Relaxed point defects in Pr2CO2N2 (P-3m1)

Each is one defect in a periodic cell, named by the atoms that it adds and removes. Nearby atoms may have rearranged, and its site needn't be the most stable one. Unless it was free, the lattice is the bulk crystal's, which may come from another functional.

One O vacancy (C9N18O17Pr18, charge +2), loosely relaxed in r2SCAN:
62
Lattice="5.9237 -3.4201 -8.3871 0 6.8401 -8.3871 5.9237 3.4201 8.3871" pbc="T T T"
N 5.929 3.373 -15.571
O 5.927 1.149 -13.433
O 4.138 4.664 -13.301
O 7.722 4.663 -13.301
Pr 5.927 1.135 -11.065
Pr 8.047 4.476 -10.953
Pr 3.803 4.483 -10.947
N 5.922 3.587 -9.671
C 1.972 3.417 -8.37
C 5.925 3.466 -8.435
C 3.992 6.818 -8.434
C 7.863 6.82 -8.434
N 3.911 0.027 -7.185
N 7.946 0.025 -7.185
N 5.929 3.336 -7.212
N 3.883 6.884 -7.21
N 7.978 6.885 -7.211
N 1.986 3.423 -7.142
N 9.875 3.426 -7.144
Pr 5.932 -1.131 -6.043
Pr 3.961 2.254 -5.696
Pr 7.894 2.261 -5.69
Pr 1.965 5.711 -5.697
Pr 5.927 5.699 -5.745
Pr 9.892 5.706 -5.689
O 3.953 4.561 -5.093
O 7.902 4.565 -5.099
O 5.925 7.982 -5.092
O 1.987 1.136 -5.049
O 9.872 1.135 -5.044
O 5.926 0.925 -4.914
O 5.925 5.707 -3.364
O 3.959 2.303 -3.322
O 7.894 2.296 -3.312
O 1.998 5.708 -3.316
O 9.854 5.704 -3.314
Pr 1.974 1.141 -2.677
Pr 9.88 1.145 -2.671
Pr 3.966 4.564 -2.685
Pr 7.884 4.568 -2.694
Pr 5.933 7.967 -2.686
Pr 5.921 1.304 -2.568
N 4.092 -0.083 -1.283
N 7.756 -0.082 -1.282
N 1.976 3.421 -1.261
N 9.865 3.423 -1.261
N 5.925 3.443 -1.219
N 3.969 6.829 -1.222
N 7.877 6.827 -1.221
C 2.005 3.436 -0.033
C 5.929 3.428 0.02
C 9.844 3.438 -0.033
C 3.958 6.839 0.016
C 5.925 10.228 -0.032
N 5.932 3.417 1.247
Pr 3.927 2.287 2.682
Pr 7.922 2.291 2.69
Pr 5.933 5.703 2.679
O 3.964 2.256 5.069
O 7.887 2.261 5.071
O 5.924 5.703 5.063
N 5.921 3.416 7.127

One O vacancy (C9N18O17Pr18, charge +1, atomic moments summing to 0.4 μB), loosely relaxed in r2SCAN:
62
Lattice="5.9237 -3.4201 -8.3871 0 6.8401 -8.3871 5.9237 3.4201 8.3871" pbc="T T T"
N 5.933 3.406 -15.56
O 5.927 1.152 -13.445
O 4.035 4.614 -13.38
O 7.814 4.606 -13.388
Pr 5.927 1.139 -11.065
Pr 3.876 4.516 -11.021
Pr 7.978 4.517 -11.027
N 5.922 3.502 -9.641
C 1.983 3.424 -8.381
C 5.926 3.442 -8.406
C 9.87 3.425 -8.378
C 3.968 6.83 -8.408
C 7.883 6.831 -8.406
N 3.943 0.011 -7.173
N 7.918 0.009 -7.173
N 1.987 3.425 -7.15
N 5.93 3.379 -7.176
N 3.917 6.863 -7.178
N 7.942 6.864 -7.176
N 9.875 3.426 -7.148
Pr 5.925 -1.14 -5.873
Pr 3.955 2.272 -5.707
Pr 7.895 2.269 -5.708
Pr 1.974 5.708 -5.708
Pr 5.926 5.702 -5.734
Pr 9.885 5.717 -5.706
O 1.984 1.136 -5.058
O 9.868 1.143 -5.057
O 3.95 4.56 -5.076
O 7.906 4.558 -5.076
O 5.933 7.984 -5.071
O 5.924 1.044 -4.995
O 3.957 2.286 -3.324
O 7.899 2.292 -3.323
O 1.984 5.704 -3.328
O 5.931 5.701 -3.348
O 9.863 5.698 -3.325
Pr 1.978 1.14 -2.679
Pr 9.877 1.138 -2.68
Pr 3.955 4.568 -2.671
Pr 7.892 4.572 -2.676
Pr 5.925 7.969 -2.673
Pr 5.926 1.216 -2.628
N 4.016 -0.041 -1.256
N 7.828 -0.04 -1.253
N 1.975 3.421 -1.25
N 5.926 3.417 -1.228
N 9.867 3.422 -1.25
N 3.946 6.842 -1.226
N 7.901 6.841 -1.229
C 1.987 3.427 -0.02
C 5.929 3.415 0.007
C 9.864 3.428 -0.02
C 5.928 10.248 -0.02
N 5.933 3.417 1.237
Pr 3.943 2.281 2.682
Pr 7.916 2.283 2.678
Pr 5.927 5.704 2.678
O 3.958 2.27 5.071
O 7.893 2.268 5.065
O 5.927 5.695 5.066
N 5.923 3.416 7.137

One N vacancy (C9N17O18Pr18, charge -1, atomic moments summing to 0.9 μB), loosely relaxed in r2SCAN:
62
Lattice="5.9237 -3.4201 -8.3871 0 6.8401 -8.3871 5.9237 3.4201 8.3871" pbc="T T T"
O 5.894 1.118 -13.5
O 3.936 4.564 -13.49
O 7.909 4.598 -13.501
Pr 5.936 1.16 -11.11
Pr 7.881 4.543 -11.112
Pr 3.966 4.557 -11.088
N 5.898 3.43 -9.632
C 3.932 0.031 -8.386
C 7.903 0.059 -8.385
C 5.914 3.425 -8.397
C 9.824 3.387 -8.386
C 7.864 6.839 -8.385
C 0.429 6.592 -8.2
N 3.93 0.022 -7.153
N 7.922 0.069 -7.153
N 1.995 3.306 -7.184
N 5.929 3.42 -7.166
N 9.828 3.37 -7.154
N 4.059 6.885 -7.183
N 7.873 6.851 -7.153
Pr 1.836 5.781 -6.037
Pr 5.929 -1.132 -5.756
Pr 9.864 5.69 -5.771
Pr 3.921 2.306 -5.689
Pr 7.913 2.278 -5.685
Pr 5.893 5.713 -5.694
O 5.919 1.155 -5.068
O 3.904 4.588 -5.121
O 7.886 4.56 -5.059
O 1.963 1.125 -5.011
O 9.882 1.133 -5.018
O 5.931 8 -5.009
O 5.921 -1.143 -3.371
O 1.926 5.729 -3.373
O 9.869 5.702 -3.375
O 3.923 2.287 -3.306
O 7.919 2.27 -3.295
O 5.903 5.717 -3.308
Pr 5.92 1.138 -2.692
Pr 3.892 4.594 -2.744
Pr 7.887 4.561 -2.687
Pr 1.957 1.132 -2.582
Pr 9.909 1.115 -2.596
Pr 5.918 7.997 -2.58
N 4.003 -0.014 -1.256
N 7.936 6.796 -1.258
N 7.857 -0.011 -1.23
N 5.913 3.422 -1.233
N 1.962 3.467 -1.23
N 9.858 3.456 -1.23
N 3.898 6.824 -1.23
C 4.03 0.014 -0.025
C 5.925 3.42 -0.002
C 7.928 6.763 -0.026
N 5.937 3.416 1.232
Pr 3.963 2.29 2.697
Pr 7.883 2.287 2.703
Pr 5.92 5.685 2.699
O 3.953 2.267 5.094
O 7.896 2.279 5.114
O 5.935 5.697 5.096
N 5.894 3.435 7.428

One N vacancy (C9N17O18Pr18, charge -2, atomic moments summing to 0.5 μB), loosely relaxed in r2SCAN:
62
Lattice="5.9237 -3.4201 -8.3871 0 6.8401 -8.3871 5.9237 3.4201 8.3871" pbc="T T T"
O 5.916 1.125 -13.528
O 3.906 4.579 -13.48
O 7.912 4.579 -13.531
Pr 5.941 1.174 -11.125
Pr 3.968 4.549 -11.086
Pr 7.872 4.523 -11.126
N 5.884 3.437 -9.622
C 3.927 0.04 -8.386
C 7.899 0.056 -8.373
C 5.904 3.43 -8.388
C 9.825 3.392 -8.371
C 7.852 6.839 -8.386
C 0.426 6.592 -8.304
N 3.916 0.021 -7.153
N 2 3.276 -7.193
N 5.925 3.421 -7.157
N 4.087 6.895 -7.192
N 7.866 6.864 -7.153
N 7.921 0.072 -7.141
N 9.824 3.369 -7.14
Pr 1.765 5.818 -6.219
Pr 5.918 -1.166 -5.777
Pr 9.892 5.711 -5.787
Pr 3.913 2.308 -5.659
Pr 7.916 2.274 -5.665
Pr 5.892 5.714 -5.679
O 5.914 1.155 -5.071
O 3.918 4.583 -5.099
O 7.888 4.561 -5.058
O 1.954 1.123 -4.983
O 9.893 1.126 -5.019
O 5.93 8.01 -4.98
O 5.925 -1.157 -3.391
O 9.883 5.704 -3.395
O 3.913 2.279 -3.288
O 7.923 2.271 -3.296
O 1.94 5.72 -3.308
O 5.902 5.727 -3.29
Pr 5.924 1.138 -2.705
Pr 3.891 4.579 -2.741
Pr 7.903 4.559 -2.695
Pr 9.953 1.1 -2.554
Pr 1.917 1.108 -2.531
Pr 5.927 8.047 -2.526
N 4.052 -0.021 -1.265
N 7.966 6.756 -1.266
N 7.842 -0.025 -1.23
N 5.933 3.413 -1.232
N 1.955 3.458 -1.216
N 9.862 3.474 -1.23
N 3.905 6.834 -1.215
C 4.062 0.014 -0.034
C 5.938 3.414 -0.001
C 7.944 6.733 -0.035
N 5.944 3.414 1.233
Pr 3.968 2.283 2.709
Pr 7.874 2.298 2.731
Pr 5.93 5.687 2.708
O 3.925 2.239 5.092
O 7.915 2.27 5.145
O 5.949 5.74 5.089
N 5.765 3.508 7.366

One N vacancy (C9N17O18Pr18, charge -4, atomic moments summing to 0.5 μB), loosely relaxed in r2SCAN:
62
Lattice="5.9237 -3.4201 -8.3871 0 6.8401 -8.3871 5.9237 3.4201 8.3871" pbc="T T T"
O 5.9 1.084 -13.577
O 7.944 4.606 -13.575
O 3.855 4.61 -13.485
Pr 5.95 1.199 -11.181
Pr 7.861 4.502 -11.179
Pr 3.979 4.542 -11.092
N 5.879 3.442 -9.629
C 0.433 6.589 -8.459
C 3.928 0.045 -8.397
C 7.88 0.089 -8.353
C 5.912 3.427 -8.395
C 7.85 6.833 -8.399
C 9.789 3.392 -8.35
N 3.914 0.015 -7.164
N 2.022 3.246 -7.178
N 5.948 3.411 -7.166
N 4.126 6.887 -7.178
N 7.871 6.868 -7.167
N 7.913 0.107 -7.123
N 9.792 3.357 -7.12
Pr 1.651 5.886 -6.43
Pr 5.916 -1.212 -5.797
Pr 9.926 5.739 -5.8
Pr 7.909 2.276 -5.657
Pr 3.909 2.288 -5.623
Pr 5.903 5.73 -5.625
O 5.908 1.139 -5.073
O 4.005 4.532 -5.071
O 7.892 4.574 -5.07
O 1.956 1.108 -4.973
O 9.902 1.128 -5.037
O 5.94 8.013 -4.972
O 5.918 -1.139 -3.406
O 9.868 5.706 -3.412
O 3.913 2.274 -3.253
O 7.884 2.29 -3.31
O 1.984 5.696 -3.269
O 5.911 5.731 -3.251
Pr 5.915 1.138 -2.716
Pr 3.923 4.579 -2.735
Pr 7.899 4.57 -2.72
Pr 9.97 1.081 -2.567
Pr 1.823 1.056 -2.31
Pr 5.919 8.151 -2.312
N 4.137 -0.038 -1.25
N 7.834 -0.038 -1.243
N 5.947 3.405 -1.228
N 1.93 3.494 -1.196
N 9.866 3.487 -1.241
N 8.021 6.693 -1.25
N 3.863 6.841 -1.193
C 4.107 0.006 -0.02
C 5.953 3.404 0.001
C 7.97 6.699 -0.02
N 5.956 3.407 1.234
Pr 3.986 2.271 2.716
Pr 5.955 5.674 2.717
Pr 7.839 2.311 2.769
O 3.905 2.204 5.067
O 5.962 5.774 5.072
O 7.918 2.264 5.2
N 5.657 3.57 7.215

One interstitial N atom (C9N19O18Pr18, charge -1), loosely relaxed in r2SCAN:
64
Lattice="5.9237 -3.4201 -8.3871 0 6.8401 -8.3871 5.9237 3.4201 8.3871" pbc="T T T"
N 5.971 3.388 -15.539
O 3.919 4.399 -13.513
O 7.913 4.561 -13.453
O 5.964 1.095 -13.435
Pr 5.949 1.112 -11.054
Pr 7.845 4.591 -11.081
Pr 3.909 4.501 -11.032
N 5.927 3.369 -9.627
C 3.97 -0.009 -8.375
C 1.99 3.387 -8.362
C 5.94 3.417 -8.395
C 0.033 6.814 -8.383
C 7.909 6.831 -8.394
C 3.949 6.842 -8.296
N 7.954 -0.016 -7.152
N 9.968 3.37 -7.184
N 5.955 3.463 -7.165
N 7.878 6.799 -7.165
N 3.954 0.004 -7.143
N 2.031 3.397 -7.131
N 3.974 6.831 -7.064
Pr 5.892 -1.126 -5.734
Pr 4.017 2.257 -5.668
Pr 7.974 2.288 -5.72
Pr 9.907 5.64 -5.725
Pr 1.994 5.699 -5.694
Pr 5.947 5.692 -5.7
O 6.056 1.254 -5.135
O 7.924 4.553 -5.064
O 5.933 7.972 -5.05
O 2.037 1.101 -5.04
O 9.935 1.131 -5.047
O 3.967 4.561 -5.047
O 4.645 -0.396 -3.77
N 5.878 -1.106 -3.344
O 7.968 2.296 -3.314
O 3.973 2.359 -3.298
O 9.892 5.625 -3.32
O 1.979 5.71 -3.318
O 5.949 5.69 -3.313
Pr 2.069 1.085 -2.674
Pr 9.915 1.128 -2.669
Pr 5.956 1.202 -2.654
Pr 7.921 4.549 -2.678
Pr 3.956 4.589 -2.664
Pr 5.902 7.971 -2.666
N 3.891 6.872 -1.253
N 7.942 0.022 -1.239
N 1.999 3.412 -1.229
N 9.908 3.399 -1.219
N 5.944 3.461 -1.206
N 7.871 6.8 -1.206
N 3.929 0.01 -1.135
C 2.015 3.408 0.003
C 5.962 3.425 0.026
C 3.967 6.831 -0.024
N 5.977 3.39 1.257
Pr 7.956 2.231 2.714
Pr 3.968 2.267 2.693
Pr 5.998 5.66 2.697
O 7.844 2.223 5.085
O 3.937 2.27 5.068
O 5.994 5.666 5.081
N 5.942 3.401 7.159

One interstitial N atom (C9N19O18Pr18, charge -2, atomic moments summing to 0.7 μB), loosely relaxed in r2SCAN:
64
Lattice="5.9237 -3.4201 -8.3871 0 6.8401 -8.3871 5.9237 3.4201 8.3871" pbc="T T T"
N 5.916 3.402 -15.536
O 5.936 1.133 -13.464
O 3.937 4.539 -13.454
O 7.921 4.552 -13.492
Pr 5.915 1.112 -11.095
Pr 3.932 4.544 -11.085
Pr 7.938 4.543 -11.11
N 5.906 3.401 -9.612
C 3.997 -0.018 -8.381
C 7.618 -0.018 -8.38
C 2.005 3.441 -8.371
C 5.908 3.406 -8.381
C 9.864 3.478 -8.364
C 3.939 6.744 -8.395
C 7.927 6.785 -8.389
C 11.831 6.818 -8.38
N 7.622 0.036 -7.152
N 3.956 6.73 -7.164
N 7.908 6.791 -7.158
N 4.003 0.003 -7.149
N 2.032 3.449 -7.139
N 5.912 3.413 -7.147
N 9.856 3.462 -7.134
Pr 5.913 -1.144 -5.669
Pr 7.874 2.264 -5.713
Pr 9.858 5.678 -5.672
Pr 3.964 2.286 -5.632
Pr 2.007 5.678 -5.642
Pr 5.901 5.658 -5.646
O 9.853 1.117 -5.146
O 5.896 7.954 -5.121
O 2.018 1.159 -5.01
O 5.904 1.152 -4.977
O 3.959 4.525 -4.989
O 7.874 4.535 -5.032
O 7.95 2.227 -3.36
O 5.935 -1.175 -3.298
O 2.001 5.668 -3.262
O 5.902 5.693 -3.258
O 9.861 5.684 -3.305
O 3.929 2.268 -3.224
Pr 1.961 1.119 -2.655
Pr 9.887 1.094 -2.734
Pr 5.905 7.98 -2.724
Pr 5.949 1.186 -2.575
Pr 7.865 4.487 -2.588
Pr 4.003 4.481 -2.404
N 3.924 -0.08 -1.238
N 7.943 -0.063 -1.235
N 1.693 3.348 -1.22
N 6.231 3.29 -1.213
N 9.921 3.381 -1.226
N 3.949 6.91 -1.208
N 7.9 6.855 -1.215
N 4.303 3.391 0.006
C 5.643 3.401 0.007
N 6.232 3.519 1.226
Pr 3.99 2.319 2.413
Pr 7.865 2.321 2.6
Pr 5.949 5.624 2.577
O 3.963 2.276 5.002
O 7.872 2.27 5.043
O 5.905 5.649 4.988
N 5.901 3.391 7.16

One interstitial Pr atom (C9N18O18Pr19, charge +3), loosely relaxed in r2SCAN:
64
Lattice="5.9237 -3.4201 -8.3871 0 6.8401 -8.3871 5.9237 3.4201 8.3871" pbc="T T T"
N 5.82 3.357 -15.606
O 5.904 1.136 -13.405
O 3.942 4.54 -13.408
Pr 5.884 1.147 -11.049
Pr 3.928 4.521 -11.042
Pr 7.89 4.558 -10.8
N 5.9 3.408 -9.565
C 7.902 0.214 -8.453
C 4.135 6.734 -8.455
C 11.664 6.732 -8.453
C 4.01 -0.035 -8.365
C 1.974 3.49 -8.363
C 5.925 3.421 -8.332
C 9.872 3.419 -8.332
C 7.897 6.837 -8.332
N 7.907 0.123 -7.219
N 4.061 6.782 -7.22
N 4.013 -0.033 -7.133
N 5.957 3.437 -7.102
N 9.85 3.434 -7.101
N 1.978 3.491 -7.13
N 7.902 6.807 -7.102
Pr 3.989 2.297 -5.774
Pr 7.9 2.329 -5.651
Pr 5.97 5.674 -5.659
Pr 9.833 5.672 -5.66
Pr 5.8 -1.072 -5.572
Pr 1.97 5.558 -5.576
O 1.973 1.138 -5.21
O 5.937 1.153 -5.027
O 9.867 1.154 -5.022
O 3.971 4.56 -5.025
O 7.896 4.562 -4.977
O 5.931 7.963 -5.023
O 3.945 2.28 -3.371
O 5.991 -1.181 -3.279
O 7.901 2.299 -3.277
O 5.936 5.691 -3.275
O 9.855 5.687 -3.276
O 1.978 5.786 -3.282
Pr 1.976 1.145 -2.974
Pr 5.947 1.176 -2.663
Pr 9.845 1.173 -2.662
Pr 3.983 4.565 -2.659
Pr 5.943 7.942 -2.655
Pr 7.898 4.557 -2.583
N 3.916 0.016 -1.271
N 1.973 3.384 -1.27
N 7.892 0.02 -1.178
N 5.862 3.385 -1.208
N 9.926 3.385 -1.21
N 3.966 6.826 -1.177
N 7.894 6.904 -1.208
C 5.861 3.384 0.025
Pr 1.969 1.131 0.371
N 5.865 3.385 1.257
Pr 7.904 2.231 2.611
Pr 5.884 5.725 2.61
O 1.983 1.138 2.685
Pr 4.075 2.352 2.813
O 7.895 2.284 5.014
O 5.924 5.696 5.017
O 3.873 2.231 5.105
N 5.953 3.435 7.116

O in place of one N atom (C9N17O19Pr18, charge +1), loosely relaxed in r2SCAN:
63
Lattice="5.9237 -3.4201 -8.3871 0 6.8401 -8.3871 5.9237 3.4201 8.3871" pbc="T T T"
O 5.931 3.422 -15.562
O 5.923 1.172 -13.454
O 3.981 4.547 -13.455
O 7.867 4.546 -13.457
Pr 5.923 1.138 -11.052
Pr 7.897 4.56 -11.054
Pr 3.944 4.56 -11.041
N 5.92 3.418 -9.627
C 3.968 -0.024 -8.387
C 7.879 -0.025 -8.387
C 1.964 3.446 -8.389
C 5.924 3.419 -8.396
C 9.885 3.446 -8.387
C 3.919 6.836 -8.388
C 7.928 6.835 -8.388
N 3.984 -0.021 -7.153
N 7.872 -0.022 -7.154
N 5.927 3.42 -7.162
N 1.976 3.455 -7.155
N 9.881 3.455 -7.154
N 3.92 6.825 -7.154
N 7.936 6.825 -7.154
Pr 3.958 2.288 -5.734
Pr 7.888 2.289 -5.731
Pr 5.928 5.687 -5.737
Pr 9.82 5.672 -5.657
Pr 5.926 -1.08 -5.647
Pr 2.028 5.666 -5.648
O 1.987 1.147 -5.097
O 9.86 1.148 -5.096
O 5.926 7.963 -5.095
O 5.923 1.156 -5.049
O 3.964 4.554 -5.046
O 7.884 4.552 -5.04
O 5.921 -1.125 -3.301
O 3.95 2.28 -3.336
O 7.896 2.282 -3.334
O 1.99 5.687 -3.295
O 5.925 5.689 -3.339
O 9.857 5.686 -3.298
Pr 2.009 1.156 -2.733
Pr 9.833 1.165 -2.729
Pr 5.924 7.942 -2.724
Pr 5.926 1.15 -2.648
Pr 3.961 4.555 -2.641
Pr 7.883 4.55 -2.645
N 3.917 0.008 -1.233
N 7.921 0.006 -1.233
N 1.963 3.39 -1.232
N 5.921 3.42 -1.221
N 9.876 3.392 -1.232
N 3.965 6.857 -1.232
N 7.874 6.857 -1.234
C 5.925 3.421 0.012
N 5.929 3.422 1.243
Pr 3.947 2.27 2.657
Pr 7.905 2.27 2.655
Pr 5.924 5.713 2.657
O 7.891 2.291 5.048
O 3.957 2.29 5.052
O 5.926 5.685 5.052
N 5.92 3.419 7.193
C 5.925 3.421 8.38

N in place of one Pr atom (C9N19O18Pr17, charge -4), loosely relaxed in r2SCAN:
63
Lattice="5.9237 -3.4201 -8.3871 0 6.8401 -8.3871 5.9237 3.4201 8.3871" pbc="T T T"
N 5.984 2.915 -15.676
O 6.013 1.113 -13.404
N 3.854 4.505 -13.424
O 8.091 4.476 -13.424
Pr 3.95 4.56 -11.093
Pr 7.882 4.598 -11.146
Pr 6.009 1.125 -11.033
N 6.005 3.343 -9.613
C 1.993 3.427 -8.393
C 5.988 3.418 -8.387
N 8.329 0.247 -7.277
N 3.547 0.299 -7.285
N 7.857 6.81 -7.256
N 2.02 3.44 -7.166
N 9.938 3.392 -7.183
N 5.97 3.492 -7.157
N 4.038 6.837 -7.157
Pr 7.909 2.237 -5.708
Pr 4.014 2.293 -5.71
Pr 2.018 5.742 -5.712
Pr 9.921 5.675 -5.711
Pr 6.051 5.779 -5.697
O 7.931 4.466 -5.08
O 4.03 4.604 -5.086
O 5.862 8.058 -5.085
O 1.996 1.22 -5.026
O 9.932 1.175 -5.025
O 5.947 1.337 -5.038
O 8.49 7.182 -4.582
O 3.975 2.334 -3.323
O 7.956 2.298 -3.306
O 2.037 5.691 -3.317
O 5.995 5.731 -3.344
O 10.01 5.588 -3.241
O 5.927 -1.132 -3.041
Pr 5.955 1.111 -2.758
Pr 9.928 1.171 -2.665
Pr 4.016 4.602 -2.723
Pr 7.988 4.593 -2.727
Pr 5.992 8.034 -2.735
Pr 2.006 1.216 -2.65
N 7.994 0.057 -1.319
N 9.94 3.389 -1.286
N 2.05 3.464 -1.306
N 5.981 3.467 -1.261
N 4.018 6.866 -1.258
N 3.926 0.109 -1.225
N 7.891 6.833 -1.239
C 7.922 0.011 -0.094
C 9.713 3.548 -0.079
C 2.223 3.562 -0.086
C 5.956 10.057 -0.082
C 3.983 0.053 0.001
C 5.96 3.478 -0.028
C 4.018 6.838 -0.025
N 5.938 3.485 1.201
Pr 3.922 2.309 2.674
Pr 7.904 2.321 2.685
Pr 5.96 5.726 2.689
O 3.99 2.318 5.08
O 7.872 2.459 5.143
O 5.96 5.72 5.062
N 5.931 3.498 7.1

Pr in place of one O atom (C9N18O17Pr19, charge +1), loosely relaxed in r2SCAN:
63
Lattice="5.9237 -3.4201 -8.3871 0 6.8401 -8.3871 5.9237 3.4201 8.3871" pbc="T T T"
N 5.925 3.34 -15.593
O 3.962 4.566 -13.558
O 7.885 4.565 -13.568
O 5.924 1.131 -13.492
Pr 3.931 4.541 -11.219
Pr 7.923 4.547 -11.232
Pr 5.919 1.124 -11.111
N 5.917 3.391 -9.674
Pr 5.972 5.668 -8.564
C 5.903 3.182 -8.434
C 2.042 3.461 -8.395
C 9.798 3.463 -8.396
N 3.884 0.038 -7.203
N 7.97 0.041 -7.207
N 2.014 3.446 -7.16
N 9.837 3.445 -7.161
N 5.915 3.452 -7.212
N 3.973 6.827 -7.208
N 7.876 6.838 -7.214
Pr 5.929 -1.137 -5.923
Pr 3.93 2.282 -5.744
Pr 7.917 2.291 -5.74
Pr 1.963 5.676 -5.74
Pr 9.874 5.672 -5.742
Pr 5.909 5.704 -5.387
O 5.926 1.123 -5.172
O 1.968 1.148 -5.109
O 9.877 1.15 -5.11
O 3.95 4.561 -5.008
O 7.881 4.571 -5.017
O 5.926 7.971 -5.011
O 3.94 2.278 -3.37
O 7.908 2.286 -3.373
O 1.968 5.687 -3.369
O 9.87 5.69 -3.375
O 5.921 5.703 -3.082
Pr 5.929 1.165 -2.843
Pr 1.956 1.144 -2.737
Pr 9.889 1.146 -2.734
Pr 3.913 4.534 -2.607
Pr 7.935 4.537 -2.616
Pr 5.924 8.028 -2.611
N 3.933 0.004 -1.28
N 7.923 0.018 -1.289
N 1.951 3.397 -1.28
N 9.889 3.405 -1.277
N 5.92 3.314 -1.24
N 3.852 6.892 -1.239
N 7.984 6.891 -1.238
C 8.092 0.132 -0.051
C 3.798 0.085 -0.045
C 5.922 3.34 -0.01
C 1.998 3.429 -0.048
C 9.849 3.431 -0.045
C 5.926 10.234 -0.047
N 5.925 3.376 1.225
Pr 7.878 2.305 2.643
Pr 5.92 5.699 2.612
Pr 3.966 2.306 2.654
O 3.957 2.289 5.019
O 7.897 2.281 5.015
O 5.923 5.702 4.992
N 5.926 3.447 7.108

Pr in place of one N atom (C9N17O18Pr19, charge +3, atomic moments summing to 0.6 μB), loosely relaxed in r2SCAN:
63
Lattice="5.9237 -3.4201 -8.3871 0 6.8401 -8.3871 5.9237 3.4201 8.3871" pbc="T T T"
O 3.974 4.574 -13.48
O 7.875 4.576 -13.479
Pr 3.985 4.603 -11.079
Pr 7.861 4.601 -11.085
Pr 5.922 1.173 -10.827
N 5.918 3.461 -9.583
C 2.193 3.341 -8.45
C 9.657 3.336 -8.447
C 3.918 6.809 -8.374
C 7.929 6.809 -8.375
C 3.93 0.041 -8.345
C 7.916 0.039 -8.343
C 5.923 3.437 -8.349
C 5.922 -3.073 -8.109
N 2.116 3.397 -7.216
N 9.742 3.388 -7.214
N 3.945 0.058 -7.115
N 7.909 0.055 -7.112
N 5.927 3.406 -7.118
N 3.923 6.819 -7.142
N 7.931 6.819 -7.143
Pr 5.923 5.673 -5.779
Pr 5.926 -1.076 -5.747
Pr 3.986 2.268 -5.661
Pr 7.86 2.263 -5.661
Pr 2.127 5.752 -5.601
Pr 9.725 5.756 -5.605
O 5.926 7.997 -5.2
O 5.924 1.131 -5.006
O 1.977 1.165 -5.011
O 9.87 1.165 -5.008
O 3.979 4.548 -5.017
O 7.874 4.548 -5.011
O 5.926 5.723 -3.364
O 5.923 -1.12 -3.334
O 3.953 2.27 -3.271
O 7.89 2.27 -3.269
O 1.909 5.668 -3.305
O 9.925 5.672 -3.307
Pr 5.92 7.982 -2.949
Pr 3.961 4.536 -2.654
Pr 5.92 1.125 -2.599
Pr 2.015 1.171 -2.629
Pr 9.831 1.168 -2.636
Pr 7.879 4.535 -2.644
N 3.928 6.868 -1.27
N 7.913 6.866 -1.272
N 3.915 -0.036 -1.219
N 7.925 -0.036 -1.221
N 1.997 3.448 -1.187
N 9.842 3.448 -1.19
N 5.921 3.485 -1.203
C 5.924 3.509 0.029
Pr 5.928 7.993 0.329
N 5.927 3.529 1.263
Pr 3.922 2.327 2.619
Pr 7.925 2.325 2.613
O 5.924 8.059 2.693
Pr 5.922 5.606 2.825
O 3.957 2.301 5.038
O 7.886 2.302 5.034
O 5.92 5.791 5.131
N 5.924 3.38 7.498

Pr in place of one N atom (C9N17O18Pr19, charge -1, atomic moments summing to 0.6 μB), loosely relaxed in r2SCAN:
63
Lattice="5.9237 -3.4201 -8.3871 0 6.8401 -8.3871 5.9237 3.4201 8.3871" pbc="T T T"
O 5.927 1.17 -13.456
O 4.014 4.568 -13.521
O 7.836 4.571 -13.52
Pr 3.987 4.59 -11.08
Pr 7.857 4.587 -11.079
Pr 5.927 1.158 -11.022
N 5.913 3.371 -9.567
C 5.914 -2.681 -8.664
C 2.045 3.406 -8.375
C 9.809 3.412 -8.373
C 5.921 3.389 -8.337
C 3.926 6.789 -8.316
C 7.918 6.792 -8.316
N 3.851 0.071 -7.199
N 8.002 0.074 -7.201
N 5.927 3.409 -7.104
N 1.959 3.543 -7.145
N 9.92 3.551 -7.144
N 3.993 6.796 -7.085
N 7.862 6.795 -7.084
Pr 5.92 -1.461 -6.415
Pr 5.92 5.69 -5.68
Pr 3.993 2.199 -5.627
Pr 7.857 2.195 -5.637
Pr 9.747 5.718 -5.556
Pr 2.111 5.716 -5.543
O 5.93 1.055 -5.078
O 5.928 8.021 -5.126
O 1.955 1.153 -5.013
O 9.895 1.156 -5.011
O 4.017 4.489 -4.987
O 7.837 4.49 -4.99
O 3.966 2.229 -3.265
O 7.877 2.232 -3.267
O 1.998 5.708 -3.261
O 5.916 5.731 -3.297
O 9.846 5.703 -3.266
O 5.921 -1.169 -3.14
Pr 5.921 8.069 -2.779
Pr 5.918 1.059 -2.689
Pr 3.981 4.516 -2.632
Pr 7.859 4.523 -2.629
Pr 1.908 1.12 -2.533
Pr 9.939 1.117 -2.526
N 2.036 3.511 -1.272
N 9.801 3.518 -1.271
N 3.874 -0.052 -1.158
N 7.959 -0.045 -1.158
N 5.921 3.42 -1.196
N 3.844 6.759 -1.208
N 7.98 6.76 -1.212
C 2.056 3.495 -0.045
C 5.925 3.451 0.035
C 9.789 3.498 -0.043
Pr 5.937 8.694 0.386
N 5.93 3.479 1.266
Pr 3.913 2.307 2.671
Pr 7.938 2.308 2.671
Pr 5.925 5.682 2.78
O 3.878 2.265 5.015
O 7.961 2.264 5.013
O 5.919 5.76 5.116
N 5.919 3.332 7.008
